Relaxed structures: amorphous SiO2/HfO2 with an oxide layer of 75% Yb and 25% P

Each slab has the added oxide between SiO2 below and HfO2 above. Learned potentials melted, quenched and relaxed it. DFT then relaxed only its middle, for up to 12 steps.

A slab (Hf24O110P2Si24Yb6), relaxed in r2SCAN:
166
Lattice="10.5 0 0 0 10.5 0 0 0 30" pbc="T T F"
O 2.996 5.014 5.357
O 5.246 6.572 5.697
O 5.366 3.873 5.758
Si 4.455 5.193 6.059
O 0.257 4.085 6.321
O 7.318 8.254 6.292
Si 1.819 4.564 6.424
O 7.016 1.911 6.496
O 10.146 8.079 6.646
Si 5.887 7.631 6.782
O 3.101 0.407 6.878
O 2.465 3.141 6.945
Si 5.922 2.995 7.017
O 4.772 8.794 7.035
O 1.563 6.036 7.088
Si 8.675 8.676 7.13
O 8.685 10.321 7.178
Si 8.118 1.306 7.53
Si 0.922 7.451 7.527
O 2.119 8.527 7.464
Si 3.167 1.871 7.626
O 9.255 2.443 7.641
Si 3.418 9.474 7.611
O 4.248 5.209 7.717
O 4.739 2.2 7.774
Si 10.026 3.853 7.774
O 6.521 4.073 8.108
O 9.201 5.213 8.175
O 6.17 6.789 8.155
Si 5.619 5.339 8.628
O 8.483 7.932 8.555
O 7.323 1.287 8.945
O 0.644 3.569 8.928
O 0.328 7.123 9.02
O 2.486 1.594 9.081
Si 9.276 6.598 9.074
O 3.622 9.763 9.213
Si 3.538 0.677 9.99
O 5.372 5.327 10.237
O 5.008 1.255 10.294
Si 6.639 1.166 10.408
Si 0.429 3.336 10.538
O 8.588 6.463 10.523
O 9.579 4.012 11.004
O 7.025 10.155 10.971
O 0.405 1.747 11.068
O 1.69 4.113 11.219
O 2.864 0.401 11.41
O 7.182 2.21 11.466
Si 5.222 5.351 11.866
O 10.49 7.634 11.858
Si 8.989 7.03 11.96
O 3.933 4.502 12.36
Si 7.783 9.867 12.354
O 9.316 10.42 12.382
Si 10.435 1.112 12.489
Yb 8.245 3.633 12.539
O 7.95 8.215 12.525
Si 2.34 4.585 12.602
O 5.103 6.829 12.579
O 6.499 4.841 12.688
O 2.214 8.662 12.758
Si 2.59 10.265 12.813
O 2.108 6.238 12.939
Si 1.062 7.501 13.023
O 8.861 5.924 13.097
O 1.254 0.509 13.354
O 9.791 2.245 13.411
O 4.019 10.031 13.62
O 6.833 10.417 13.587
O 1.802 3.826 13.876
Yb 3.82 7.699 13.938
Yb 7.022 6.575 14.064
O 0.507 7.675 14.503
Si 5.522 10.03 14.486
O 5.68 8.418 14.723
O 8.365 3.876 14.809
Yb 0.142 3.315 15.05
O 5.189 0.495 15.712
O 8.283 7.176 15.732
O 3.091 8.406 15.847
O 6.275 5.593 15.902
O 3.673 4.88 16.076
O 10.497 5.121 16.193
Hf 10.174 7.031 16.218
O 1.705 2.776 16.576
Hf 7.842 3.436 16.569
O 5.769 3.187 16.7
Si 5.146 4.753 16.703
O 9.453 2.331 16.9
Yb 3.965 1.684 16.972
O 1.786 6.612 17.03
P 2.39 8.043 17.111
O 1.098 8.871 17.332
Hf 2.148 4.596 17.428
Yb 7.242 6.83 17.599
O 8.117 4.818 18.014
O 9.287 7.683 18.06
O 2.31 0.892 18.185
Hf 0.564 1.968 18.168
O 5.255 5.438 18.191
O 3.608 3.398 18.258
O 3.33 8.055 18.309
O 7.263 0.521 18.415
O 0.473 3.965 18.613
O 6.104 8.657 18.574
O 4.781 0.414 18.752
O 9.97 0.409 18.863
P 6.101 10.18 18.954
Hf 10.493 8.836 19.206
O 2.516 5.219 19.603
Hf 4.567 4.273 19.798
O 0.905 7.254 19.908
O 6.381 3.569 19.964
Hf 8.08 4.511 20.016
O 7.202 6.412 19.952
Hf 2.861 0.846 20.13
Hf 8.456 0.689 20.154
O 1.348 2.241 20.224
Hf 2.75 7.726 20.232
O 1.789 9.585 20.178
O 6.599 10.002 20.445
Hf 0.983 4.291 20.473
O 9.066 2.574 20.582
Hf 6.106 7.829 20.64
O 9.754 5.427 20.749
O 4.532 6.318 20.727
O 9.261 9.443 20.749
O 4.015 2.456 20.77
O 4.272 9.109 20.779
O 8.004 7.709 22.347
O 2.739 0.72 22.362
O 7.99 0.721 22.351
O 2.74 4.199 22.36
O 7.991 4.198 22.352
O 2.753 7.709 22.357
O 0.031 7.707 22.548
O 5.279 7.708 22.545
O 0.02 0.711 22.558
O 5.268 0.711 22.557
O 0.02 4.204 22.558
O 5.269 4.204 22.556
Hf 4.152 2.458 22.848
Hf 9.404 2.457 22.841
Hf 4.164 5.957 22.839
Hf 9.416 5.955 22.834
Hf 4.163 9.458 22.841
Hf 9.416 9.458 22.833
Hf 1.494 0.708 23.948
Hf 6.747 0.71 23.94
Hf 1.495 4.204 23.948
Hf 6.747 4.204 23.941
Hf 1.502 7.706 23.941
Hf 6.753 7.707 23.933
O 2.79 2.46 24.329
O 8.04 2.459 24.32
O 2.798 5.956 24.311
O 8.048 5.956 24.303
O 2.798 9.46 24.313
O 8.049 9.46 24.302
O 0.346 2.457 24.371
O 5.599 2.459 24.369
O 0.357 5.96 24.365
O 5.608 5.962 24.361
O 0.356 9.454 24.364
O 5.609 9.455 24.363

A slab (Hf24O110P2Si24Yb6), relaxed in r2SCAN:
166
Lattice="10.5 0 0 0 10.5 0 0 0 30" pbc="T T F"
O 10.183 8.895 5.443
O 0.717 1.18 5.667
O 9.416 6.224 5.715
O 10.373 3.712 5.792
O 7.665 4.291 6.064
Si 0.645 10.102 6.138
O 4.187 0.811 6.161
O 5.076 3.48 6.206
Si 9.2 7.764 6.209
O 2.51 2.918 6.343
O 7.568 8.087 6.263
O 2.205 9.547 6.294
Si 9.216 4.729 6.368
Si 0.905 2.618 6.469
O 4.89 8.663 6.616
Si 3.995 2.358 6.735
Si 6.223 4.49 6.812
O 5.842 6.102 6.774
Si 3.746 9.859 6.835
Si 6.169 7.696 7.072
O 10.27 10.38 7.472
O 9.73 7.758 7.744
O 9.373 4.705 7.998
O 0.59 2.769 8.089
O 6.368 3.982 8.34
O 4.166 2.169 8.355
Si 9.988 9.17 8.486
O 3.679 10.112 8.455
O 6.127 0.39 8.637
O 6.428 7.874 8.695
Si 10.389 3.931 9.011
Si 4.596 0.791 9.118
O 0.977 9.071 9.106
O 8.571 9.499 9.163
Si 7.497 0.148 9.466
O 8.416 1.463 9.502
O 1.003 5.005 9.536
Si 6.44 4.305 9.915
O 7.061 5.797 10.103
Si 6.157 7.133 10.122
O 9.888 3.32 10.405
O 4.617 6.697 10.368
O 4.995 4.174 10.608
Si 0.943 8.445 10.63
O 4.488 0.974 10.685
O 1.947 7.196 10.686
Si 8.628 2.422 10.783
O 7.327 3.336 10.82
Si 1.501 5.644 10.931
O 6.917 10.383 10.947
O 9.957 7.787 10.972
Si 4.356 5.428 11.431
O 6.573 7.962 11.492
O 2.808 4.974 11.561
O 1.175 9.5 11.844
O 0.351 5.601 12.092
Si 4.898 1.007 12.226
O 8.794 1.645 12.189
Si 6.574 9.4 12.171
Si 9.829 6.861 12.343
O 5.042 9.893 12.711
O 6.244 1.647 12.814
O 3.666 1.843 12.824
O 5.032 5.79 12.815
O 8.408 6.406 12.792
Si 7.73 1.096 13.276
O 7.592 9.952 13.319
Si 0.768 9.245 13.424
O 0.002 7.783 13.539
O 1.402 2.11 13.809
Yb 6.772 6.05 13.937
P 2.877 2.182 14.097
O 10.28 10.259 14.18
O 2.134 9.313 14.312
O 6.864 3.973 14.419
O 9.364 3.778 14.468
O 3.209 3.531 14.706
O 7.976 1.732 14.758
O 6.066 7.909 14.805
Yb 4.189 8.946 14.864
P 8.055 3.299 15.049
O 3.287 1.135 15.187
Yb 0.821 4.115 15.166
Yb 1.089 0.481 15.63
O 1.266 6.694 15.681
O 7.971 6.487 16.06
O 3.911 7.199 16.165
Yb 9.906 7.604 16.264
O 1.093 2.448 16.414
O 7.96 3.438 16.57
Si 2.573 6.459 16.594
O 5.083 9.658 16.61
O 2.473 4.82 16.805
Hf 6.545 7.91 16.769
Yb 3.114 2.751 16.94
O 10.221 4.822 16.872
O 8.182 9.028 17.062
O 0.636 9.332 17.085
O 2.693 0.693 17.836
Hf 8.319 4.957 17.866
O 6.727 6.382 18.222
O 2.211 6.736 18.213
O 9.745 6.653 18.306
Hf 0.936 4.966 18.448
Hf 4.652 10.476 18.386
O 6.55 0.874 18.491
O 4.556 2.2 18.46
O 9.867 0.614 18.64
Hf 8.038 10.155 18.722
O 6.069 8.859 18.819
Hf 1.293 10.119 18.775
O 2.064 3.426 18.964
O 7.284 3.769 19.128
O 3.235 9.168 19.221
O 9.864 3.903 19.26
Hf 6.218 2.408 19.915
Hf 9.894 2.088 20.029
Hf 6.485 7.279 19.997
Hf 2.743 7.45 20.029
Hf 3.252 2.375 20.136
Hf 9.808 7.379 20.138
O 0.898 8.638 20.08
O 8.307 8.714 20.068
O 1.189 1.118 20.432
O 1.085 6.057 20.438
O 4.588 6.66 20.409
O 4.586 0.773 20.506
O 8.131 1.189 20.487
O 4.676 3.541 20.634
O 8.15 6.175 20.562
O 2.877 2.109 22.16
O 6.376 2.107 22.16
O 9.882 2.111 22.162
O 2.875 7.359 22.159
O 6.379 7.355 22.156
O 9.887 7.361 22.159
O 2.873 4.831 22.357
O 6.375 4.829 22.353
O 9.877 4.832 22.353
O 2.878 10.082 22.36
O 6.376 10.079 22.354
O 9.879 10.082 22.359
Hf 1.128 0.697 22.646
Hf 4.626 0.695 22.645
Hf 8.126 0.694 22.645
Hf 1.125 5.948 22.643
Hf 4.624 5.943 22.639
Hf 8.125 5.944 22.641
Hf 2.873 3.359 23.745
Hf 6.373 3.357 23.745
Hf 9.876 3.361 23.746
Hf 2.877 8.607 23.745
Hf 6.376 8.605 23.743
Hf 9.879 8.61 23.747
O 1.126 2.067 24.118
O 4.625 2.062 24.118
O 8.122 2.062 24.117
O 1.126 7.315 24.119
O 4.628 7.31 24.112
O 8.127 7.312 24.112
O 1.122 4.509 24.172
O 4.625 4.503 24.166
O 8.124 4.505 24.168
O 1.129 9.757 24.175
O 4.628 9.752 24.17
O 8.125 9.754 24.171

A slab (Hf24O110P2Si24Yb6), relaxed in r2SCAN:
166
Lattice="10.5 0 0 0 10.5 0 0 0 30" pbc="T T F"
O 1.71 0.561 5.486
O 2.025 3.406 5.613
O 8.828 3.955 5.924
O 2.77 6.049 5.875
O 9.518 6.581 5.865
O 4.935 7.755 5.989
O 2.35 8.626 5.993
O 10.242 9.147 5.959
Si 1.447 2 6.206
O 10.325 1.927 6.329
Si 1.227 9.735 6.329
O 7.623 1.511 6.434
Si 3.375 7.465 6.444
O 7.717 8.217 6.54
Si 2.111 4.739 6.589
Si 9.323 7.994 6.648
Si 8.882 2.516 6.701
Si 9.522 5.212 6.708
Si 6.15 8.318 6.96
O 0.576 4.932 7.088
O 5.924 9.937 7.052
Si 6.875 0.625 7.6
O 2.175 1.933 7.664
O 3.033 4.495 7.885
O 1.116 10.161 7.918
O 8.635 5.38 8.075
O 3.365 7.484 8.069
O 9.944 7.774 8.154
O 8.842 2.826 8.299
O 5.944 7.46 8.34
O 8.086 10.448 8.445
O 5.98 1.523 8.592
Si 1.67 0.915 8.816
Si 8.258 4.146 9.051
Si 4.543 7.228 9.159
O 6.67 3.954 9.274
Si 3.261 4.426 9.475
O 3.02 0.456 9.625
Si 5.746 2.688 9.699
O 4.207 3.166 9.68
Si 10.467 7.918 9.657
O 0.785 1.793 9.837
O 4.032 5.822 9.911
O 10.082 9.474 10.007
Si 8.609 10.131 9.98
O 1.403 7.39 10.065
O 4.699 8.313 10.345
O 9.381 7.037 10.444
O 1.92 4.154 10.499
O 8.826 4.474 10.546
O 8.75 1.039 10.779
O 7.648 9.153 10.889
Si 1.279 2.703 11.108
Si 2.96 0.455 11.236
O 5.999 2.214 11.207
Si 8.95 5.855 11.42
O 1.79 9.923 11.552
O 2.576 1.943 11.782
O 7.496 6.525 11.909
Yb 1.864 6.57 11.947
Si 4.573 8.658 11.916
O 4.332 10.358 11.948
O 10.485 2.543 12.121
Si 7.498 8.148 12.195
Si 9.365 1.31 12.256
O 10.06 5.715 12.576
O 3.509 7.735 12.6
O 6.008 8.69 12.73
Yb 5.939 1.28 12.95
O 10.113 10.497 12.9
O 0.786 8.059 13.008
Si 1.036 9.646 12.953
O 8.075 1.323 13.274
O 2.296 4.997 13.446
O 8.51 8.393 13.422
O 1.886 10.298 14.123
Yb 9.988 6.941 14.401
O 4.663 1.315 14.74
P 2.123 4.841 14.932
Yb 8.649 10.007 14.925
O 0.812 4.088 15.255
O 8.447 6.21 15.55
O 10.358 8.761 15.537
O 3.329 4.096 15.571
O 1.971 6.223 15.62
Yb 5.121 9.967 15.722
O 10.103 0.777 15.811
O 6.897 8.826 15.792
O 7.092 0.955 15.862
O 3.253 9.053 16.046
Hf 1.328 10.056 16.051
O 8.49 3.002 16.231
O 1.962 1.643 16.321
Hf 3.789 2.261 16.417
Hf 0.034 2.58 16.365
O 5.985 3.159 16.496
O 5.301 6.284 16.491
P 7.257 2.238 16.671
Hf 7.297 7.086 16.719
Yb 3.458 7.184 16.892
O 4.719 0.641 17.466
Hf 5.31 4.698 17.774
O 1.472 9.968 18.031
O 8.504 7.878 18.07
O 7.294 1.913 18.176
O 3.811 3.306 18.205
O 10.461 2.669 18.252
O 7.036 5.587 18.268
O 4.524 8.389 18.596
O 3.774 5.801 18.678
Hf 5.125 10.229 19.166
O 6.935 9.677 19.436
Si 1.292 9.931 19.632
O 5.741 3.876 19.84
Hf 8.578 8.515 19.838
O 10.345 9.247 19.887
Hf 7.198 2.153 20.184
Hf 0.024 2.503 20.178
O 8.504 3.745 20.23
Hf 3.396 4.289 20.157
Hf 7.255 5.306 20.214
Hf 3.701 7.427 20.235
O 2.593 9.118 20.211
O 1.699 3.558 20.298
O 1.329 0.911 20.366
O 5.452 1.103 20.615
O 8.665 6.633 20.62
O 8.887 1.208 20.667
O 2.348 6.08 20.668
O 5.434 6.386 20.731
O 0.158 2.475 22.313
O 3.664 2.471 22.319
O 7.164 2.478 22.324
O 0.163 7.721 22.309
O 3.672 7.719 22.314
O 7.179 7.726 22.318
O 0.168 5.192 22.511
O 3.669 5.192 22.515
O 7.168 5.199 22.521
O 0.165 10.447 22.503
O 3.671 10.444 22.506
O 7.169 10.448 22.514
Hf 1.917 1.059 22.792
Hf 5.419 1.062 22.805
Hf 8.917 1.066 22.798
Hf 1.918 6.305 22.796
Hf 5.419 6.31 22.803
Hf 8.921 6.314 22.8
Hf 0.164 3.722 23.903
Hf 3.665 3.721 23.907
Hf 7.166 3.728 23.911
Hf 0.169 8.975 23.893
Hf 3.67 8.973 23.897
Hf 7.174 8.976 23.903
O 1.909 2.425 24.268
O 5.412 2.428 24.28
O 8.917 2.433 24.276
O 1.916 4.869 24.33
O 5.413 4.871 24.335
O 8.918 4.876 24.332
O 1.918 7.678 24.262
O 5.424 7.679 24.273
O 8.929 7.682 24.275
O 1.92 10.119 24.317
O 5.419 10.119 24.327
O 8.922 10.126 24.325

A slab (Hf24O110P2Si24Yb6), relaxed in r2SCAN:
166
Lattice="10.5 0 0 0 10.5 0 0 0 30" pbc="T T F"
O 8.546 9.016 5.423
O 9.991 1.163 5.62
O 8.214 6.169 5.653
O 1.482 3.083 6.048
O 9.409 3.753 6.066
O 6.736 4.058 6.249
Si 7.879 7.685 6.187
Si 9.007 10.452 6.175
O 2.165 5.665 6.332
O 6.249 7.796 6.342
O 7.59 0.715 6.391
Si 10.462 2.546 6.409
Si 8.198 4.75 6.496
O 3.49 7.952 6.635
O 4.088 3.887 6.669
Si 2.477 4.132 6.817
O 5.176 10.099 6.858
Si 4.969 8.501 7.08
Si 2.273 7.023 7.23
Si 5.566 3.624 7.297
O 0.841 7.789 7.279
Si 6.334 0.602 7.41
O 9.816 9.944 7.5
O 5.664 2.043 7.61
O 8.616 7.689 7.624
O 10.492 2.224 7.992
Si 10.016 8.405 8.001
O 8.33 4.993 8.113
O 2.137 4.033 8.401
O 5.89 4.426 8.696
O 4.992 8.235 8.669
O 6.987 0.029 8.775
O 2.608 6.528 8.755
Si 7.31 4.896 9.377
Si 0.218 1.552 9.464
O 10.24 8.143 9.541
O 1.269 0.292 9.591
Si 2.706 5.137 9.573
O 9.21 1.132 9.84
Si 4.008 7.566 9.897
O 2.699 8.617 10.02
Si 7.852 0.32 10.106
O 4.085 5.831 10.213
O 7.695 3.687 10.398
O 7.286 6.213 10.367
O 0.756 2.582 10.569
O 1.635 4.991 10.744
O 8.381 9.462 10.826
Si 1.875 9.803 10.765
O 6.812 1.204 10.968
Si 9.743 8.594 11
O 4.684 7.925 11.32
Si 7.137 2.682 11.557
Si 1.56 3.56 11.564
O 0.559 9.273 11.621
O 3.136 3.141 11.73
O 9.3 7.242 11.807
O 2.793 0.035 11.868
Si 7.711 6.732 11.868
O 5.782 3.273 12.215
O 8.405 2.376 12.506
O 6.865 7.967 12.517
Si 5.248 8.11 12.791
Si 4.307 3.009 12.876
O 0.798 3.871 12.902
O 7.828 5.688 13.086
Si 3.492 0.105 13.349
O 4.295 1.505 13.443
O 4.673 9.477 13.404
Yb 9.926 5.262 13.503
Si 9.114 2.133 13.931
O 5.05 6.978 13.946
O 0.005 1.38 14.022
O 4.024 3.997 14.118
O 1.36 6.459 14.257
O 2.445 -0.001 14.561
O 9.072 3.629 14.565
O 8.172 9.082 14.663
Yb 3.464 5.852 14.789
O 8.079 1.183 14.877
Yb 7.291 7.102 15.036
O 9.673 6.506 15.318
P 0.662 6.824 15.606
P 8.235 10.267 15.603
Hf 1.059 0.949 15.673
O 0.905 8.226 16.072
O 2.181 2.416 16.238
O 9.614 10.319 16.31
O 7.302 5.425 16.38
Yb 8.15 3.435 16.512
O 4.353 5.309 16.562
O 1.312 5.83 16.6
O 7.079 10.189 16.567
O 6.108 7.728 16.746
Yb 4.093 3.108 16.768
O 10.143 2.519 16.877
O 6.217 2.666 16.916
O 1.266 0.468 17.741
Hf 5.878 5.897 17.685
Yb 0.192 9.124 17.932
Hf 0.988 2.507 18.264
O 8.475 8.25 18.256
Hf 6.647 9.063 18.278
O 4.262 1.718 18.425
O 2.634 3.94 18.393
O 3.031 7.339 18.445
O 7.895 3.745 18.592
Hf 1.693 5.847 18.683
O 7.323 0.569 18.86
Hf 6.347 2.369 18.958
O 5.287 4.324 18.97
O 0.259 4.396 19.125
O 0.268 7.157 19.113
O 5.815 7.215 19.265
O 4.963 9.594 19.389
O 10.124 1.991 19.692
O 10.152 9.55 19.939
Hf 3.997 7.841 20.029
Hf 3.815 0.635 20.104
Hf 3.766 3.761 20.134
Hf 9.11 3.917 20.113
Hf 9.072 7.664 20.112
Hf 8.842 0.51 20.196
O 2.458 2.203 20.514
O 2.824 5.69 20.497
O 8.319 5.795 20.521
O 5.112 2.194 20.632
O 7.714 9.18 20.633
O 2.756 9.367 20.614
O 7.789 2.344 20.678
O 3.802 0.521 22.233
O 9.054 0.523 22.242
O 3.801 4.025 22.235
O 9.051 4.026 22.242
O 3.803 7.523 22.233
O 9.053 7.522 22.24
O 1.274 0.528 22.433
O 6.526 0.53 22.432
O 1.273 4.027 22.43
O 6.525 4.029 22.433
O 1.275 7.527 22.432
O 6.527 7.529 22.434
Hf 2.388 2.279 22.717
Hf 7.64 2.279 22.724
Hf 2.389 5.777 22.718
Hf 7.641 5.778 22.726
Hf 2.39 9.277 22.718
Hf 7.642 9.278 22.725
Hf 5.053 0.526 23.818
Hf 10.306 0.527 23.825
Hf 5.054 4.027 23.819
Hf 10.306 4.027 23.824
Hf 5.054 7.527 23.82
Hf 10.306 7.527 23.824
O 0.952 2.278 24.246
O 3.759 2.276 24.188
O 6.2 2.278 24.246
O 9.01 2.279 24.197
O 0.954 5.776 24.244
O 3.761 5.779 24.189
O 6.2 5.777 24.247
O 9.011 5.779 24.2
O 0.952 9.278 24.244
O 3.76 9.275 24.191
O 6.2 9.28 24.246
O 9.012 9.275 24.199

A slab (Hf24O110P2Si24Yb6), relaxed in r2SCAN:
166
Lattice="10.5 0 0 0 10.5 0 0 0 30" pbc="T T F"
O 1.194 2.421 5.449
O 9.444 0.815 5.809
O 1.853 4.984 5.832
O 3.773 2.955 5.875
O 1.628 7.661 5.927
O 5.391 8.342 6.083
O 7.312 9.922 6.108
O 5.031 0.62 6.223
Si 2.246 3.444 6.167
O 3.962 6.274 6.153
O 1.341 10.381 6.228
Si 0.433 1.247 6.271
O 9.752 8.802 6.398
Si 2.404 6.354 6.522
O 6.418 5.698 6.654
Si 0.856 8.887 6.666
Si 5.823 9.786 6.697
Si 8.786 10.09 6.661
Si 4.861 2.137 6.782
O 6.269 3.005 6.794
Si 5.295 6.881 6.797
Si 6.443 4.4 7.646
O 0.125 1.775 7.775
O 2.088 3.343 7.766
O 2.34 6.485 8.151
O 4.353 1.982 8.333
O 1.108 8.76 8.263
O 5.719 9.681 8.326
O 8.699 10.322 8.276
O 5.27 7.155 8.399
O 5.158 4.375 8.642
O 7.704 4.504 8.677
Si 0.986 2.712 8.755
Si 1.553 7.498 9.165
Si 5.941 8.342 9.254
O 0.121 3.906 9.402
Si 4.917 3.034 9.518
O 7.521 8.02 9.63
O 8.655 2.103 9.738
Si 8.761 0.482 9.752
O 0.29 6.516 9.78
O 1.645 1.815 9.907
Si 7.889 3.523 9.964
O 6.382 2.935 10.301
O 10.2 0.122 10.435
Si 10.3 5.094 10.442
O 2.424 7.982 10.447
O 3.89 3.179 10.75
O 5.591 8.7 10.823
O 7.701 10.343 10.802
O 8.757 4.608 10.874
Si 0.809 1.086 11.072
Si 7.25 8.794 11.087
O 0.631 4.821 11.836
O 1.827 0.261 11.972
O 0.14 2.227 12.024
Si 2.296 7.675 12.069
Si 4.051 3.128 12.369
O 3.224 6.396 12.396
O 0.75 7.484 12.388
O 7.823 8.153 12.419
Si 0.849 3.508 12.725
O 4.665 1.805 12.98
O 2.477 3.212 12.958
O 4.766 4.443 13.004
O 2.826 8.823 13.174
Si 4.232 5.875 13.547
Yb 9.657 7.998 13.528
Si 1.928 10.142 13.453
O 5.426 6.891 13.838
O 0.447 9.809 14.08
O 0.485 3.475 14.301
O 2.526 0.781 14.479
O 8.141 9.465 14.625
O 6.889 2.603 14.661
O 8.442 6.683 14.691
Hf 6.829 7.887 14.771
Yb 5.049 1.3 14.926
O 3.388 5.674 14.975
Hf 2.068 2.582 15.166
O 5.415 9.584 15.379
Yb 9.616 10.429 15.567
O 0.771 6.985 15.761
O 3.875 2.986 15.857
P 7.441 2.538 16.046
O 8.909 1.979 16.113
Hf 2.514 6.671 16.387
Yb 9.331 6.224 16.528
O 6.534 7.311 16.635
O 3.656 8.283 16.602
P 4.59 9.501 16.701
O 3.86 0.331 16.796
O 6.505 1.529 16.772
O 7.498 3.88 16.834
O 9.399 8.396 16.751
O 1.233 2.009 16.873
O 0.068 4.537 16.913
O 0.056 10.431 17.599
Hf 10.044 2.915 17.723
Yb 4.216 3.803 17.8
O 5.549 9.379 17.917
Si 9.703 9.148 18.101
O 2.992 5.682 18.167
O 8.081 6.125 18.449
Hf 1.79 0.797 18.576
Hf 6.506 7.375 18.593
O 8.172 9.583 18.676
Yb 6.58 0.762 18.838
O 8.188 2.216 18.771
O 3.096 2.311 18.788
O 2.6 9.525 18.818
O 5.584 5.487 18.893
Hf 7.36 4.293 18.977
O 5.6 2.826 19.16
O 9.536 4.039 19.391
O 0.244 1.77 19.478
O 10.301 8.537 19.467
O 4.846 7.747 19.834
Hf 3.689 6.084 20.066
O 5.004 0.398 20.259
Hf 3.629 9.314 20.41
Hf 4.063 2.201 20.549
Hf 9.161 2.474 20.572
Hf 8.816 9.195 20.611
O 3.498 4.176 20.683
O 7.462 7.84 20.666
O 8.019 0.604 20.819
O 2.477 0.692 20.785
O 2.52 7.546 20.818
O 7.534 3.858 20.882
O 0.462 2.352 22.395
O 5.712 2.351 22.396
O 0.461 5.854 22.394
O 5.711 5.854 22.395
O 0.461 9.354 22.393
O 5.711 9.351 22.394
O 2.99 2.345 22.591
O 8.24 2.346 22.592
O 2.99 5.843 22.59
O 8.24 5.844 22.593
O 2.99 9.345 22.591
O 8.239 9.345 22.59
Hf 1.876 0.595 22.88
Hf 7.127 0.594 22.878
Hf 1.877 4.095 22.879
Hf 7.127 4.096 22.88
Hf 1.877 7.595 22.877
Hf 7.127 7.595 22.879
Hf 4.462 2.344 23.981
Hf 9.713 2.345 23.981
Hf 4.462 5.844 23.98
Hf 9.713 5.845 23.979
Hf 4.463 9.343 23.979
Hf 9.713 9.345 23.98
O 0.508 4.1 24.349
O 0.508 7.6 24.35
O 0.508 0.6 24.353
O 3.318 0.594 24.405
O 5.758 0.597 24.351
O 8.568 0.595 24.404
O 3.317 4.094 24.405
O 5.758 4.099 24.352
O 8.568 4.095 24.408
O 3.317 7.593 24.403
O 5.758 7.599 24.352
O 8.568 7.595 24.404
